Relaxed structures: Fm-3m Au(110) on C2/c ZrMo2O8(001)

4 cells of Au(110) on 1 of ZrMo2O8(001), with [1-11] along [1-10]; the film is strained by −1.3% and −4.5% in the plane and +5.0% along its normal. The learned potential PET-MAD placed the film on the substrate, for up to three pairs of terminations. DFT then relaxed up to 6 Å on each side of the interface, with the rest of the substrate held and the rest of the film rigid, and the same atoms of each slab alone.

The interface (Au32Mo12O48Zr6), relaxed in r2SCAN+rVV10:
98
Lattice="6.9537 0 0 2.5202 6.481 0 0 0 44.8" pbc="T T F"
O 4.474 0.001 7.024
O 7.08 1.477 7.193
O 8.525 4.081 7.81
O 5.857 3.843 7.977
O 4.037 5.753 7.995
Mo 7.239 2.905 8.292
Zr 8.943 6.142 8.261
Mo 5.728 6.415 8.271
O 2.803 1.538 8.649
O 6.605 1.325 9.51
O 7.09 5.941 9.464
O 7.4 3.368 10.244
O 2.419 5.29 10.282
O 3.978 3.043 10.88
O 5.205 5.462 11.07
Mo 6.64 1.821 11.401
Mo 3.69 4.602 11.438
Zr 7.308 5.13 11.432
O 5.271 0.741 11.698
O 0.993 0.944 11.999
O 6.466 3.333 12.488
O 2.004 4.552 12.601
O 4.188 4.441 13.376
O 6.68 5.66 13.489
O 2.688 1.522 14.038
O 5.378 1.754 14.31
Mo 2.485 4.364 14.516
Mo 4.015 0.654 14.614
Zr 5.841 3.804 14.565
O 7.919 3.492 14.821
O 9.11 5.916 15.092
O 3.807 3.694 15.642
O 5.846 5.575 15.755
O 4.014 1.17 16.53
O 6.053 3.051 16.643
O 0.75 0.829 17.193
O 1.94 3.253 17.464
Zr 4.019 2.941 17.72
Mo 5.845 6.091 17.67
Mo 7.375 2.381 17.769
O 4.482 4.991 17.975
O 7.172 5.223 18.247
O 3.18 1.085 18.796
O 5.671 2.304 18.909
O 0.902 2.193 19.684
O 3.394 3.412 19.797
O 8.852 5.762 20.348
O 4.579 6.005 20.572
Zr 2.561 1.579 20.841
Mo 6.173 2.141 20.843
Mo 3.231 4.901 20.908
O 4.654 1.277 21.179
O 5.857 3.699 21.396
O 7.435 1.445 22.005
O 2.489 3.339 22.052
O 2.795 0.774 22.819
O 3.303 5.389 22.803
O 7.061 5.092 23.581
Mo 4.095 0.194 23.994
Zr 0.859 0.611 24.043
Mo 2.594 3.815 23.977
O 5.736 0.953 24.191
O 3.975 2.941 24.45
O 1.294 2.635 24.451
O 2.648 5.271 25.083
O 2.783 0.106 25.23
Au 1.694 1.311 27.181
Au 4.149 2.873 27.197
Au 6.494 4.485 27.188
Au 8.793 6.169 27.165
Au 4.025 0.449 28.605
Au 6.417 2.07 28.618
Au 1.842 3.71 28.594
Au 4.191 5.325 28.581
Au 1.765 1.257 30.168
Au 4.127 2.887 30.16
Au 6.496 4.503 30.176
Au 8.868 6.115 30.163
Au 4.058 0.451 31.669
Au 6.423 2.069 31.66
Au 1.838 3.688 31.668
Au 4.205 5.31 31.67
Au 1.76 1.263 33.218
Au 4.128 2.884 33.218
Au 6.497 4.504 33.218
Au 8.865 6.124 33.218
Au 4.054 0.454 34.738
Au 6.423 2.074 34.738
Au 1.838 3.695 34.738
Au 4.206 5.315 34.738
Au 1.76 1.26 36.34
Au 4.129 2.881 36.34
Au 6.497 4.501 36.34
Au 8.866 6.121 36.34
Au 4.053 0.45 37.748
Au 6.422 2.07 37.748
Au 1.836 3.69 37.748
Au 4.205 5.311 37.748

The strained slab of Fm-3m Au(110) alone (Au32), relaxed in r2SCAN+rVV10:
32
Lattice="6.9537 0 0 2.5202 6.481 0 0 0 24" pbc="T T F"
Au 1.792 1.223 6.745
Au 4.161 2.843 6.745
Au 6.529 4.463 6.745
Au 8.898 6.083 6.745
Au 4.085 0.413 8.136
Au 6.453 2.033 8.136
Au 1.868 3.653 8.136
Au 4.236 5.274 8.136
Au 1.792 1.223 9.725
Au 4.16 2.844 9.725
Au 6.529 4.464 9.725
Au 8.897 6.084 9.725
Au 4.084 0.414 11.214
Au 6.453 2.034 11.214
Au 1.868 3.654 11.214
Au 4.236 5.275 11.214
Au 1.792 1.224 12.774
Au 4.16 2.845 12.774
Au 6.529 4.465 12.774
Au 8.897 6.085 12.774
Au 4.087 0.415 14.294
Au 6.455 2.035 14.294
Au 1.87 3.656 14.294
Au 4.238 5.276 14.294
Au 1.793 1.221 15.895
Au 4.161 2.842 15.895
Au 6.529 4.462 15.895
Au 8.898 6.082 15.895
Au 4.085 0.411 17.304
Au 6.454 2.031 17.304
Au 1.869 3.651 17.304
Au 4.237 5.272 17.304
